Relaxed structures: I4/mcm Ta2Si(101) on Pm-3m YPd3(100)

4 cells of Ta2Si(101) on 6 of YPd3(100), with [10-1] along [010]; the film is strained by +2.7% and −0.5% in the plane and −0.4% along its normal. The learned potential PET-MAD placed the film on the substrate, for up to three pairs of terminations. DFT then relaxed up to 6 Å on each side of the interface, with the rest of the substrate held and the rest of the film rigid, and the same atoms of each slab alone.

The interface (54 Pd, 24 Si, 48 Ta and 18 Y atoms), relaxed in r2SCAN+rVV10:
144
Lattice="8.1659 0 0 0 12.2489 0 0 0 35.84" pbc="T T F"
Y 0 0.004 6.839
Y 4.083 0.004 6.839
Y 0 4.087 6.839
Y 4.083 4.087 6.839
Y 0 8.169 6.839
Y 4.083 8.169 6.839
Pd 2.039 2.042 7.079
Pd 6.122 2.042 7.079
Pd 2.039 6.125 7.079
Pd 6.122 6.125 7.079
Pd 2.039 10.208 7.079
Pd 6.122 10.208 7.079
Pd 2.04 0.001 8.925
Pd 6.123 0.001 8.925
Pd -0.001 2.042 8.924
Pd 4.082 2.042 8.924
Pd 2.04 4.084 8.925
Pd 6.123 4.084 8.925
Pd -0.001 6.125 8.924
Pd 4.082 6.125 8.924
Pd 2.04 8.167 8.925
Pd 6.123 8.167 8.925
Pd -0.001 10.208 8.924
Pd 4.082 10.208 8.924
Y 4.08 0 10.994
Y 8.163 0 10.994
Pd 2.04 2.043 10.988
Pd 6.123 2.043 10.988
Y 4.08 4.083 10.994
Y 8.163 4.083 10.994
Pd 2.04 6.126 10.988
Pd 6.123 6.126 10.988
Y 4.08 8.166 10.994
Y 8.163 8.166 10.994
Pd 2.04 10.209 10.988
Pd 6.123 10.209 10.988
Pd 4.024 1.998 12.987
Pd 1.988 4.072 13.034
Pd 6.162 4.102 12.988
Pd 4.088 6.13 12.998
Pd 2.004 8.139 12.982
Pd 6.171 8.179 13.047
Pd 4.137 10.249 12.997
Pd 2.035 0.045 13.088
Pd 0.035 2.005 13.068
Pd 8.131 6.124 13.052
Pd 8.147 10.242 13.058
Pd 6.139 12.196 13.058
Pd 6.057 2.004 14.785
Pd 2.095 10.217 14.799
Y 4.139 4.066 14.873
Pd 1.924 6.102 14.949
Y 4.059 8.193 14.917
Pd 2.087 2.078 15.117
Pd 6.185 6.136 15.051
Pd 6.141 10.193 15.101
Y 8.066 3.971 15.179
Y 0.088 8.266 15.157
Y 4.105 12.24 15.247
Y 0.003 0.023 15.275
Pd 3.935 6.143 16.668
Pd 4.176 2.416 17.118
Pd 2.091 4.237 17.085
Pd 0.067 6.093 17.12
Pd 6.893 1.889 17.246
Pd 6.203 7.912 17.17
Pd 4.19 9.825 17.164
Pd 1.766 10.89 17.241
Pd 6.348 11.315 17.692
Pd 1.564 1.611 17.814
Pd 2.001 8.066 17.766
Pd 5.931 4.821 17.87
Ta 4.267 0.482 18.899
Ta 0.135 3.659 18.888
Ta 0.092 9.805 18.914
Si 1.675 5.934 18.977
Ta 4.271 6.831 19.01
Si 5.68 2.795 19.101
Si 5.682 9.099 19.115
Si 1.651 12.025 19.252
Ta 3.233 3.79 19.523
Ta 7.36 0.733 19.618
Ta 7.27 6.864 19.565
Ta 3.161 9.883 19.63
Ta 1.635 1.87 20.846
Ta 5.687 4.877 20.821
Ta 1.588 7.938 20.802
Ta 5.686 11.04 20.832
Si 7.311 2.826 21.128
Si 3.215 5.86 21.125
Si 7.286 8.927 21.132
Si 3.201 11.992 21.15
Ta 4.863 1.796 21.404
Ta 0.792 4.897 21.366
Ta 4.851 7.953 21.464
Ta 0.747 10.99 21.46
Ta 7.324 0.749 22.736
Ta 3.242 3.783 22.731
Ta 7.32 6.838 22.731
Ta 3.242 9.918 22.746
Si 0.763 2.836 23.067
Si 4.845 5.865 23.07
Si 0.765 8.918 23.072
Si 4.847 12.004 23.081
Ta 2.396 0.749 23.401
Ta 6.48 3.8 23.403
Ta 2.405 6.856 23.4
Ta 6.487 9.929 23.402
Ta 4.849 1.852 24.657
Ta 0.766 4.915 24.657
Ta 4.849 7.977 24.657
Ta 0.766 11.039 24.657
Si 2.373 2.826 25.02
Si 6.456 5.888 25.02
Si 2.373 8.951 25.02
Si 6.456 12.013 25.02
Ta 8.058 1.848 25.364
Ta 3.975 4.91 25.364
Ta 8.058 7.973 25.364
Ta 3.975 11.035 25.364
Ta 2.381 0.74 26.607
Ta 6.464 3.802 26.607
Ta 2.381 6.864 26.607
Ta 6.464 9.926 26.607
Si 4.026 2.831 26.921
Si 8.109 5.893 26.921
Si 4.026 8.955 26.921
Si 8.109 12.018 26.921
Ta 5.594 0.727 27.3
Ta 1.511 3.789 27.3
Ta 5.594 6.851 27.3
Ta 1.511 9.914 27.3
Ta 8.02 1.882 28.412
Ta 3.937 4.944 28.412
Ta 8.02 8.007 28.412
Ta 3.937 11.069 28.412
Ta 2.979 1.779 28.982
Ta 7.062 4.841 28.982
Ta 2.979 7.904 28.982
Ta 7.062 10.966 28.982
Si 5.501 2.792 29.053
Si 1.418 5.854 29.053
Si 5.501 8.917 29.053
Si 1.418 11.979 29.053

The strained slab of I4/mcm Ta2Si(101) alone (24 Si and 48 Ta atoms), relaxed in r2SCAN+rVV10:
72
Lattice="8.1659 0 0 0 12.2489 0 0 0 23.04" pbc="T T F"
Si 5.751 2.808 6.474
Si 1.668 5.87 6.474
Si 5.751 8.932 6.474
Si 1.668 11.995 6.474
Ta 4.124 0.816 6.558
Ta 0.04 3.88 6.558
Ta 4.125 6.94 6.558
Ta 0.041 10.003 6.558
Ta 7.341 0.68 7.106
Ta 3.258 3.742 7.106
Ta 7.341 6.804 7.106
Ta 3.258 9.867 7.106
Ta 1.62 1.818 8.207
Ta 5.703 4.88 8.207
Ta 1.62 7.943 8.207
Ta 5.703 11.005 8.207
Si 7.281 2.78 8.612
Si 3.198 5.842 8.613
Si 7.281 8.904 8.612
Si 3.198 11.966 8.613
Ta 4.835 1.814 8.928
Ta 0.752 4.876 8.928
Ta 4.835 7.939 8.928
Ta 0.752 11.001 8.928
Ta 7.312 0.716 10.216
Ta 3.23 3.778 10.216
Ta 7.312 6.84 10.216
Ta 3.23 9.902 10.216
Si 0.765 2.788 10.526
Si 4.848 5.85 10.526
Si 0.765 8.912 10.526
Si 4.848 11.974 10.526
Ta 2.397 0.729 10.88
Ta 6.48 3.791 10.88
Ta 2.397 6.853 10.88
Ta 6.479 9.915 10.88
Ta 4.839 1.836 12.132
Ta 0.756 4.898 12.132
Ta 4.839 7.961 12.132
Ta 0.756 11.023 12.132
Si 2.362 2.81 12.495
Si 6.445 5.872 12.495
Si 2.362 8.935 12.495
Si 6.445 11.997 12.495
Ta 8.047 1.832 12.839
Ta 3.964 4.894 12.839
Ta 8.047 7.957 12.839
Ta 3.964 11.019 12.839
Ta 2.371 0.723 14.082
Ta 6.454 3.786 14.082
Ta 2.371 6.848 14.082
Ta 6.454 9.91 14.082
Si 4.015 2.815 14.396
Si 8.098 5.877 14.396
Si 4.015 8.939 14.396
Si 8.098 12.002 14.396
Ta 5.583 0.711 14.774
Ta 1.5 3.773 14.774
Ta 5.583 6.835 14.774
Ta 1.5 9.898 14.774
Ta 8.009 1.866 15.886
Ta 3.926 4.928 15.886
Ta 8.009 7.99 15.886
Ta 3.926 11.053 15.886
Ta 2.968 1.763 16.457
Si 5.491 2.776 16.527
Ta 7.051 4.825 16.457
Si 1.408 5.838 16.527
Ta 2.968 7.888 16.457
Si 5.491 8.9 16.527
Ta 7.051 10.95 16.457
Si 1.408 11.963 16.527

The interface (54 Pd, 24 Si, 48 Ta and 18 Y atoms), relaxed in r2SCAN+rVV10:
144
Lattice="8.1659 0 0 0 12.2489 0 0 0 35.84" pbc="T T F"
Pd 2.039 0.003 6.712
Pd 6.122 0.003 6.712
Pd 4.081 2.044 6.712
Pd 8.164 2.044 6.712
Pd 2.039 4.086 6.712
Pd 6.122 4.086 6.712
Pd 4.081 6.127 6.712
Pd 8.164 6.127 6.712
Pd 2.039 8.169 6.712
Pd 6.122 8.169 6.712
Pd 4.081 10.21 6.712
Pd 8.164 10.21 6.712
Y 0.001 0.003 8.656
Y 4.083 0.003 8.656
Pd 2.041 2.045 8.69
Pd 6.124 2.045 8.69
Y 0.001 4.086 8.656
Y 4.083 4.086 8.656
Pd 2.041 6.128 8.69
Pd 6.124 6.128 8.69
Y 0.001 8.169 8.656
Y 4.083 8.169 8.656
Pd 2.041 10.211 8.69
Pd 6.124 10.211 8.69
Pd 2.041 0 10.723
Pd 6.123 0 10.723
Pd 0 2.043 10.723
Pd 4.083 2.043 10.723
Pd 2.041 4.083 10.723
Pd 6.123 4.083 10.723
Pd 0 6.126 10.723
Pd 4.083 6.126 10.723
Pd 2.041 8.166 10.723
Pd 6.123 8.166 10.723
Pd 0 10.209 10.723
Pd 4.083 10.209 10.723
Y 8.155 0.002 12.717
Pd 6.118 2.034 12.717
Y 0 4.094 12.706
Y 4.077 4.082 12.723
Pd 2.038 6.139 12.734
Y 0.005 8.152 12.728
Y 4.067 8.188 12.72
Pd 2.027 10.193 12.737
Pd 6.126 10.208 12.739
Y 4.09 12.227 12.701
Pd 2.048 2.042 12.768
Pd 6.122 6.122 12.779
Pd 4.008 6.145 14.748
Pd 2.079 12.185 14.742
Pd 4.158 1.999 14.76
Pd 8.099 2.051 14.752
Pd 6.173 3.995 14.781
Pd 1.984 4.156 14.787
Pd 0.076 6.126 14.827
Pd 6.102 8.223 14.758
Pd 0.003 10.189 14.774
Pd 4.044 10.223 14.817
Pd 6.092 12.233 14.804
Pd 2.04 8.194 14.867
Pd 2.015 2.087 16.478
Pd 6.138 6.074 16.482
Y 4.106 4.047 16.647
Y 0.076 12.216 16.643
Y 4.137 8.104 16.797
Y 8.075 8.254 16.785
Pd 6.011 10.29 16.805
Y 3.991 0.152 16.933
Pd 6.187 1.907 16.996
Y 8.117 4.009 17.043
Pd 2.001 6.138 16.992
Pd 2.11 10.225 16.988
Ta 2.221 2.461 19.018
Ta 6.081 5.767 19.032
Si 7.791 1.55 19.099
Si 3.726 10.558 19.123
Ta 6.351 11.564 19.098
Ta 2.156 8.48 19.173
Si 3.686 4.625 19.329
Si 7.816 7.617 19.451
Ta 5.287 2.494 19.572
Ta 1.261 11.64 19.611
Ta 1.264 5.575 19.681
Ta 5.398 8.578 19.725
Ta 3.731 0.485 20.823
Ta 7.81 3.576 20.835
Ta 3.722 6.663 20.937
Ta 7.844 9.723 20.926
Si 1.239 1.472 21.196
Si 5.331 4.524 21.218
Si 5.328 10.666 21.242
Si 1.225 7.583 21.33
Ta 6.957 0.528 21.514
Ta 2.87 9.686 21.548
Ta 2.878 3.542 21.593
Ta 6.941 6.595 21.653
Ta 5.341 2.446 22.839
Ta 1.264 11.656 22.841
Ta 1.282 5.507 22.869
Ta 5.359 8.606 22.858
Si 2.888 1.461 23.154
Si 6.976 4.503 23.174
Si 2.889 7.613 23.199
Si 6.966 10.696 23.174
Ta 0.445 2.468 23.502
Ta 4.533 5.53 23.514
Ta 0.43 8.62 23.549
Ta 4.518 11.669 23.512
Ta 6.97 0.523 24.77
Ta 2.887 3.585 24.77
Ta 6.97 6.647 24.77
Ta 2.887 9.71 24.77
Si 4.494 1.497 25.133
Si 0.411 4.559 25.133
Si 4.494 7.621 25.133
Si 0.411 10.683 25.133
Ta 2.013 0.519 25.477
Ta 6.096 3.581 25.477
Ta 2.013 6.643 25.477
Ta 6.096 9.705 25.477
Ta 0.419 2.472 26.72
Ta 4.502 5.534 26.72
Ta 0.419 8.597 26.72
Ta 4.502 11.659 26.72
Si 6.147 1.502 27.034
Si 2.064 4.564 27.034
Si 6.147 7.626 27.034
Si 2.064 10.688 27.034
Ta 3.632 2.46 27.413
Ta 7.715 5.522 27.413
Ta 3.632 8.584 27.413
Ta 7.715 11.646 27.413
Ta 1.975 0.553 28.525
Ta 6.058 3.615 28.525
Ta 1.975 6.677 28.525
Ta 6.058 9.739 28.525
Ta 5.1 0.45 29.095
Ta 1.017 3.512 29.095
Ta 5.1 6.574 29.095
Ta 1.017 9.636 29.095
Si 7.622 1.463 29.166
Si 3.539 4.525 29.166
Si 7.622 7.587 29.166
Si 3.539 10.649 29.166
